Relaxed structures: C2/c Ba2ZnO3(001) on P21/c La2Si2O7(001)

3 cells of Ba2ZnO3(001) on 2 of La2Si2O7(001), with [3-10] along [110]; the film is strained by +0.5% and −4.2% in the plane and +1.8% along its normal. The learned potential PET-MAD placed the film on the substrate, for up to three pairs of terminations. DFT then relaxed up to 6 Å on each side of the interface, with the rest of the substrate held and the rest of the film rigid, and the same atoms of each slab alone.

The interface (36 Ba, 24 La, 138 O, 24 Si and 18 Zn atoms), relaxed in r2SCAN+rVV10:
240
Lattice="5.4243 8.7458 0 -5.4243 8.7458 0 0 0 53.76" pbc="T T F"
O -1.926 3.251 7.313
O -1.926 11.997 7.313
O 0.544 3.92 7.936
La -3.741 10.898 7.851
La 1.684 10.898 7.851
O 0.544 12.666 7.936
Si -1.016 4.219 8.256
O -1.374 5.777 8.291
Si -1.016 12.964 8.256
O -1.374 14.523 8.291
O 0.098 1.232 9.524
O -4.178 6.981 9.461
O 1.246 6.981 9.461
La -1.108 7.543 9.548
La 4.316 7.543 9.548
O 0.098 9.978 9.524
O -1.272 3.617 9.8
O -2.484 9.982 9.758
O 2.94 9.982 9.758
O -1.272 12.363 9.8
Si -1.139 2.062 10.225
Si -1.139 10.808 10.225
Si -3.954 6.635 11.004
Si 1.471 6.635 11.004
O 1.414 5.079 11.475
O -2.571 7.35 11.508
O 2.853 7.35 11.508
O 1.414 13.825 11.475
O 0.222 7.448 11.729
O 0.222 16.194 11.729
O -0.895 1.913 11.811
La -3.961 9.674 11.773
La 1.464 9.674 11.773
O -0.895 10.659 11.811
O -3.46 11.619 12.902
O 1.965 11.619 12.902
Si 1.575 4.435 12.966
Si 1.575 13.18 12.966
La -1.223 7.076 13.653
La 4.201 7.076 13.653
O 0.219 4.668 13.846
O -2.616 5.109 13.78
O 2.808 5.109 13.78
O 0.219 13.414 13.846
O -2.697 9.041 13.943
O 2.728 9.041 13.943
O 0.138 0.736 14.009
O 0.138 9.482 14.009
La -1.255 2.703 14.136
La -1.255 11.449 14.136
Si -4.053 8.808 14.824
Si 1.371 8.808 14.824
O -4.443 7.246 14.887
O 0.981 7.246 14.887
La 1.495 5.317 16.007
O -1.645 6.428 15.952
O 3.78 6.428 15.952
La 1.495 14.063 16.007
O -2.654 11.843 16.143
O 2.77 11.843 16.143
O -3.883 9.431 16.317
O 1.542 9.431 16.317
O 0.181 3.019 16.399
O 0.181 11.764 16.399
Si -3.879 10.971 16.823
Si 1.545 10.971 16.823
Si -1.358 6.52 17.535
Si -1.358 15.266 17.535
O 0.006 5.727 17.959
O -1.354 8.061 18.041
O 4.07 8.061 18.041
O 0.006 14.473 17.959
O -2.583 5.648 18.215
O 2.841 5.648 18.215
La -1.307 3.428 18.351
O -3.592 11.064 18.406
O 1.832 11.064 18.406
La -1.307 12.174 18.351
O -0.794 1.5 19.471
Si -1.184 8.684 19.534
Si 4.24 8.684 19.534
O -0.794 10.246 19.471
La 1.442 6.043 20.221
La 1.442 14.788 20.221
O 0.049 8.01 20.349
O 0.049 16.756 20.349
O -2.54 8.451 20.415
O 2.884 8.451 20.415
O -0.031 4.078 20.512
O -0.031 12.824 20.512
O -2.621 12.383 20.578
O 2.803 12.383 20.578
La -4.014 10.415 20.705
La 1.41 10.415 20.705
Si -1.387 4.293 21.416
Si -1.389 13.061 21.393
O -1.772 14.625 21.444
O -1.779 5.857 21.489
O 0.934 6.588 22.562
La -1.252 7.832 22.553
La 4.2 7.808 22.56
O -0.031 10.104 22.611
O 1.027 15.316 22.603
O -0.025 1.301 22.708
O -2.667 10.186 22.791
O -1.247 3.657 22.922
O 2.764 10.125 22.939
O -1.242 12.463 22.911
Si -1.296 10.891 23.323
Si -1.278 2.105 23.441
Si 1.225 6.655 24.145
Si -4.043 6.696 24.174
O 2.656 7.38 24.433
O -2.716 7.596 24.486
O 0.163 16.389 24.75
O 0.113 7.702 24.763
La -3.994 9.928 24.806
La 1.187 9.955 24.834
O 0.907 5.219 24.869
O -1.107 10.499 24.86
O -1.051 1.841 25.011
O 1.631 14.028 24.953
O -3.474 11.725 25.935
O 1.27 11.726 26.212
Si 1.42 4.449 26.301
La -1.257 6.041 26.291
Si 1.211 13.33 26.431
La 3.976 7.203 26.454
O 2.417 5.56 26.901
O -0.081 14.13 26.937
O 0.063 4.274 27.186
O -2.994 4.938 27.45
O -0.982 6.885 28.221
O 3.822 8.605 28.212
Ba 3.365 11.353 28.329
Ba -1.615 9.25 28.945
O -1.875 11.787 28.984
Ba -1.542 14.184 29.19
Ba 1.206 3.068 29.583
O -3.951 8.656 29.603
O 1.331 10.805 29.606
Zn -0.336 5.931 29.875
Ba -3.38 6.1 29.936
Zn 5.008 8.707 29.912
O 1.525 5.581 29.959
Ba 1.823 8.379 30.005
Zn -0.333 11.605 30.109
O -1.406 4.479 30.798
O -0.85 1.598 30.927
O -0.808 7.437 31.056
O 4.103 7.352 31.082
O 0.044 13.242 31.133
O -1.267 10.352 31.331
Zn -0.464 3.166 32.105
Zn -0.341 8.924 32.238
Ba 1.936 11.686 32.178
Zn -0.28 14.843 32.225
Ba -3.508 9.197 32.31
O 1.414 3.385 32.505
Ba 1.841 6.032 32.463
O -3.895 6.609 32.62
O 1.555 9.043 32.591
Ba -1.531 6.071 33.308
Ba 4.011 8.938 33.315
Ba -1.456 11.935 33.344
O -1.439 2.969 33.833
O -1.439 8.8 33.833
O -1.439 14.63 33.833
O 0.738 6.296 34.725
O -4.686 9.211 34.725
O 0.738 12.126 34.725
Ba 0.782 3.196 35.23
Ba 0.782 9.027 35.23
Ba 0.782 14.857 35.23
O -2.201 5.745 35.968
O 3.224 8.661 35.968
O -2.201 11.576 35.968
Ba 2.848 6.11 36.245
Ba -2.576 9.025 36.245
Ba 2.848 11.94 36.245
Zn -0.344 6.103 36.362
Zn 5.081 9.019 36.362
Zn -0.344 11.934 36.362
O -0.293 1.892 37.475
O 0.691 4.82 37.465
O -4.734 7.736 37.465
O -0.293 7.722 37.475
O 0.691 10.651 37.465
O -0.293 13.553 37.475
Zn -0.35 3.524 38.569
Zn -0.35 9.355 38.569
Zn -0.35 15.185 38.569
Ba -2.577 6.438 38.693
Ba 2.847 9.353 38.693
Ba -2.577 12.268 38.693
O -2.22 3.805 38.964
O 3.204 6.72 38.964
O -2.22 9.635 38.964
Ba 0.78 6.418 39.706
Ba -4.644 9.333 39.706
Ba 0.78 12.248 39.706
O 0.745 3.441 40.209
O 0.745 9.271 40.209
O 0.745 15.102 40.209
O -1.45 6.589 41.105
O 3.975 9.504 41.105
O -1.45 12.42 41.105
Ba -1.478 3.578 41.63
Ba 3.947 6.494 41.63
Ba -1.478 9.409 41.63
O 1.501 6.195 42.362
O -3.923 9.111 42.362
O 1.501 12.026 42.362
Ba 1.855 3.577 42.6
Ba -3.569 6.492 42.6
Ba 1.855 9.408 42.6
Zn -0.389 0.637 42.769
Zn -0.389 6.468 42.769
Zn -0.389 12.298 42.769
O -0.478 2.243 43.878
O -1.404 5.186 43.885
O -0.478 8.074 43.878
O 4.02 8.101 43.885
O -1.404 11.016 43.885
O -0.478 13.904 43.878
Zn -0.344 3.877 45.043
Ba 1.875 6.822 44.959
Ba -3.549 9.737 44.959
Zn -0.344 9.708 45.043
Ba 1.875 12.652 44.959
Zn -0.344 15.538 45.043
O 1.544 4.225 45.209
O -3.88 7.14 45.209
O 1.544 10.056 45.209
Ba -1.658 6.872 46.134
Ba 3.767 9.788 46.134
Ba -1.658 12.703 46.134
O -1.601 3.502 46.428
O 3.824 6.417 46.428
O -1.601 9.332 46.428

The strained slab of C2/c Ba2ZnO3(001) alone (36 Ba, 54 O and 18 Zn atoms), relaxed in r2SCAN+rVV10:
108
Lattice="5.4243 8.7458 0 -5.4243 8.7458 0 0 0 32" pbc="T T F"
O -1.571 6.131 7.045
O 3.853 9.042 7.046
O -1.574 11.948 7.047
Ba -1.608 2.788 7.361
Ba -1.604 8.627 7.361
Ba -1.603 14.444 7.363
O 1.597 5.425 8.276
O -3.827 8.343 8.277
O 1.595 11.249 8.276
Zn -0.296 5.772 8.419
Zn 5.129 8.686 8.421
Zn -0.297 11.598 8.423
Ba -3.506 5.765 8.533
Ba 1.917 8.67 8.532
Ba -3.512 11.589 8.535
O -0.425 1.581 9.582
O -1.366 4.458 9.595
O -0.426 7.411 9.583
O 4.059 7.372 9.597
O -1.367 10.289 9.601
O -0.422 13.242 9.579
Zn -0.348 3.175 10.713
Zn -0.346 9.004 10.713
Zn -0.347 14.834 10.713
Ba 1.891 6.085 10.871
Ba -3.532 8.999 10.871
Ba 1.892 11.913 10.868
O 1.54 3.478 11.127
O -3.884 6.392 11.127
O 1.541 9.305 11.126
Ba -1.432 6.077 11.846
Ba 3.993 8.993 11.845
Ba -1.432 11.909 11.847
O -1.411 2.988 12.366
O -1.411 8.819 12.366
O -1.411 14.649 12.366
O 0.766 6.315 13.258
O -4.658 9.23 13.258
O 0.766 12.145 13.258
Ba 0.81 3.215 13.763
Ba 0.81 9.046 13.763
Ba 0.81 14.876 13.763
O -2.172 5.764 14.501
O 3.252 8.679 14.501
O -2.172 11.595 14.501
Ba 2.877 6.129 14.778
Ba -2.548 9.044 14.778
Ba 2.877 11.959 14.778
Zn -0.316 6.122 14.895
Zn 5.109 9.038 14.895
Zn -0.315 11.953 14.895
O -0.265 1.911 16.008
O 0.719 4.839 15.998
O -0.265 7.741 16.008
O -4.705 7.755 15.998
O 0.719 10.67 15.998
O -0.265 13.572 16.008
Zn -0.322 3.543 17.102
Zn -0.322 9.373 17.102
Zn -0.322 15.204 17.102
Ba -2.549 6.457 17.226
Ba 2.875 9.372 17.226
Ba -2.549 12.287 17.226
O -2.192 3.823 17.497
O 3.233 6.739 17.497
O -2.192 9.654 17.497
Ba 0.808 6.436 18.239
Ba -4.616 9.352 18.239
Ba 0.808 12.267 18.239
O 0.773 3.46 18.742
O 0.773 9.29 18.742
O 0.773 15.121 18.742
O -1.421 6.608 19.638
O 4.003 9.523 19.638
O -1.421 12.439 19.638
Ba -1.449 3.597 20.163
Ba 3.975 6.512 20.163
Ba -1.449 9.428 20.163
O 1.53 6.214 20.895
O -3.895 9.13 20.895
O 1.529 12.045 20.895
Ba 1.883 3.596 21.133
Ba -3.541 6.511 21.133
Ba 1.883 9.426 21.133
Zn -0.361 0.656 21.302
Zn -0.361 6.487 21.302
Zn -0.361 12.317 21.302
O -0.449 2.262 22.411
O -1.376 5.205 22.417
O -0.449 8.092 22.411
O 4.049 8.12 22.417
O -1.376 11.035 22.417
O -0.449 13.923 22.411
Ba 1.903 6.841 23.491
Ba -3.521 9.756 23.491
Ba 1.903 12.671 23.491
Zn -0.316 3.896 23.576
Zn -0.316 9.727 23.576
Zn -0.316 15.557 23.576
O 1.572 4.244 23.742
O -3.852 7.159 23.742
O 1.572 10.075 23.742
Ba -1.63 6.891 24.667
Ba 3.795 9.807 24.667
Ba -1.63 12.722 24.667
O -1.572 3.521 24.961
O 3.852 6.436 24.961
O -1.573 9.351 24.961

The interface (36 Ba, 24 La, 138 O, 24 Si and 18 Zn atoms), relaxed in r2SCAN+rVV10:
240
Lattice="5.4243 8.7458 0 -5.4243 8.7458 0 0 0 53.76" pbc="T T F"
O -0.005 4.089 7.195
O -0.005 12.835 7.195
La 1.495 5.597 7.445
O -2.684 12.591 7.364
O 2.74 12.591 7.364
La 1.495 14.343 7.445
Si -1.318 4.247 8.093
Si -1.318 12.992 8.093
O -1.51 5.895 8.33
O -1.51 14.64 8.33
O -1.134 3.49 9.526
O 1.218 6.728 9.492
O -1.134 12.236 9.526
O 1.218 15.474 9.492
La -1.241 7.782 9.727
La 4.183 7.782 9.727
O 0.071 1.001 9.781
O 0.071 9.747 9.781
O -2.416 9.898 10.115
O 3.008 9.898 10.115
Si -1.078 2.062 10.299
Si -1.078 10.808 10.299
Si -4.023 6.577 11.098
Si 1.401 6.577 11.098
O 1.389 5.036 11.57
O -2.671 7.328 11.589
O 2.753 7.328 11.589
O 1.389 13.782 11.57
O 0.139 7.409 11.733
O 0.139 16.154 11.733
La -4.012 9.739 11.841
La 1.412 9.739 11.841
O -0.738 2.287 11.875
O -0.738 11.032 11.875
O -3.46 11.619 13.012
O 1.965 11.619 13.012
Si 1.575 4.435 13.076
Si 1.575 13.18 13.076
La -1.223 7.076 13.763
La 4.201 7.076 13.763
O -2.616 5.109 13.89
O 2.808 5.109 13.89
O 0.219 4.668 13.956
O 0.219 13.414 13.956
O 0.138 0.736 14.119
O -2.697 9.041 14.053
O 2.728 9.041 14.053
O 0.138 9.482 14.119
La -1.255 2.703 14.246
La -1.255 11.449 14.246
Si -4.053 8.808 14.934
Si 1.371 8.808 14.934
O -4.443 7.246 14.997
O 0.981 7.246 14.997
La 1.495 5.317 16.117
O -1.645 6.428 16.062
O 3.78 6.428 16.062
La 1.495 14.063 16.117
O -2.654 11.843 16.253
O 2.77 11.843 16.253
O -3.883 9.431 16.427
O 1.542 9.431 16.427
O 0.181 3.019 16.509
O 0.181 11.764 16.509
Si -3.879 10.971 16.933
Si 1.545 10.971 16.933
Si -1.358 6.52 17.645
Si -1.358 15.266 17.645
O 0.006 5.727 18.069
O 0.006 14.473 18.069
O -1.354 8.061 18.151
O 4.07 8.061 18.151
O -2.583 5.648 18.325
O 2.841 5.648 18.325
La -1.307 3.428 18.46
O -3.592 11.064 18.516
O 1.832 11.064 18.516
La -1.307 12.174 18.46
O -0.794 1.5 19.58
Si -1.184 8.684 19.644
Si 4.24 8.684 19.644
O -0.794 10.246 19.58
La 1.442 6.043 20.331
La 1.442 14.788 20.331
O 0.049 8.01 20.459
O -2.54 8.451 20.524
O 2.884 8.451 20.524
O 0.049 16.756 20.459
O -0.031 4.078 20.622
O -0.031 12.824 20.622
O -2.621 12.383 20.688
O 2.803 12.383 20.688
La -4.014 10.415 20.815
La 1.41 10.415 20.815
Si -1.386 4.309 21.512
O 3.632 5.896 21.487
Si -1.395 13.084 21.484
O -1.768 5.866 21.604
O 0.906 15.291 22.638
La -1.111 7.822 22.681
O -0.002 1.272 22.794
O 0.994 6.471 22.845
La 4.178 7.716 22.771
O -2.625 10.269 22.798
O 2.78 10.089 22.948
O -1.218 3.634 23.003
O -0.016 10.153 22.996
O -1.273 12.552 23.038
Si -1.272 2.079 23.425
Si -1.337 10.986 23.495
Si -3.991 6.82 24.145
O -2.772 7.893 24.253
Si 1.259 6.728 24.432
O -3.365 5.448 24.734
O 2.69 7.455 24.686
La -3.95 9.84 24.762
O 0.232 16.427 24.835
O 0.182 7.892 24.865
La 1.47 9.829 24.936
O 4.27 10.511 25.013
O -1.711 10.818 25.071
O 0.61 11.979 25.139
O 1.072 5.364 25.344
Si 1.516 13.136 25.821
La -1.418 12.85 26.407
O 1.337 3.022 26.536
O 2.681 12.365 26.605
Si 1.005 4.634 26.814
O 0.574 13.922 26.879
La -1.037 2.364 27.295
O -0.358 4.67 27.681
O 2.205 5.25 27.721
O -1.206 11.937 28.391
O 2.735 10.028 28.481
Ba -2.897 5.17 28.773
O -2.967 7.66 28.761
Ba 2.283 7.578 28.904
Ba -2.949 10.223 28.923
O 0.064 2.043 29.542
O 0.183 8.26 29.907
Ba 0.606 10.797 29.859
Zn -1.495 13.231 30.004
Zn -1.636 7.694 30.147
O 0.309 13.818 30.139
Ba 0.666 4.554 30.201
Zn 3.691 10.472 30.204
Ba 0.37 16.303 30.171
O 2.802 5.987 31.002
O -1.439 6.029 31.21
O -2.272 11.826 31.15
O 2.751 11.877 31.171
O 3.616 8.893 31.291
O -2.778 8.878 31.352
Zn -1.689 4.431 32.303
Zn 3.688 7.235 32.327
Zn -1.73 10.281 32.264
Ba 0.531 7.502 32.426
Ba 0.568 1.444 32.499
Ba 0.547 13.07 32.543
O 0.153 10.142 32.676
O 0.159 3.992 32.773
O 0.147 15.742 32.77
Ba 2.602 4.423 33.465
Ba -2.806 7.301 33.477
Ba 2.639 10.27 33.45
O -2.779 4.592 33.969
O 2.646 7.508 33.969
O -2.779 10.423 33.969
O -0.602 1.266 34.861
O -0.602 7.097 34.861
O -0.601 12.927 34.861
Ba -0.557 4.365 35.366
Ba -0.557 10.196 35.366
Ba -0.557 16.026 35.366
O 1.884 4.732 36.104
O -3.54 7.647 36.104
O 1.884 10.562 36.104
Ba 1.509 7.282 36.382
Ba -3.915 10.198 36.382
Ba 1.509 13.113 36.382
Zn -1.683 7.289 36.498
Zn 3.741 10.204 36.498
Zn -1.683 13.119 36.498
O -0.649 2.741 37.601
O -1.632 5.67 37.612
O -0.649 8.572 37.601
O 3.792 8.585 37.612
O -1.632 11.501 37.612
O -0.649 14.402 37.601
Zn -1.69 4.038 38.706
Zn 3.735 6.953 38.706
Zn -1.69 9.868 38.706
Ba 1.508 4.039 38.829
Ba -3.917 6.954 38.829
Ba 1.508 9.87 38.829
O 1.865 6.672 39.101
O -3.559 9.588 39.101
O 1.865 12.503 39.101
Ba -0.559 1.144 39.843
Ba -0.559 6.975 39.843
Ba -0.559 12.805 39.843
O -0.595 4.121 40.345
O -0.595 9.951 40.345
O -0.595 15.782 40.345
O -2.789 6.803 41.242
O 2.635 9.718 41.242
O -2.789 12.634 41.242
Ba 2.607 6.899 41.767
Ba -2.817 9.814 41.767
Ba 2.607 12.729 41.767
O 0.162 1.366 42.498
O 0.162 7.197 42.498
O 0.162 13.027 42.498
Ba 0.516 3.985 42.736
Ba 0.516 9.815 42.736
Ba 0.516 15.646 42.736
Zn -1.728 6.925 42.905
Zn 3.696 9.84 42.905
Zn -1.728 12.755 42.905
O -1.817 5.319 44.014
O 2.681 5.291 44.021
O -2.743 8.206 44.021
O 3.607 8.234 44.014
O -1.817 11.149 44.014
O 2.681 11.122 44.021
Ba 0.536 6.57 45.095
Ba -4.889 9.486 45.095
Ba 0.536 12.401 45.095
Zn -1.684 3.684 45.179
Zn 3.741 6.6 45.179
Zn -1.684 9.515 45.179
O 0.205 3.337 45.346
O 0.205 9.167 45.346
O 0.205 14.998 45.346
Ba -2.997 6.52 46.27
Ba 2.427 9.435 46.27
Ba -2.997 12.35 46.27
O 2.484 6.975 46.564
O -2.94 9.89 46.564
O 2.484 12.806 46.564
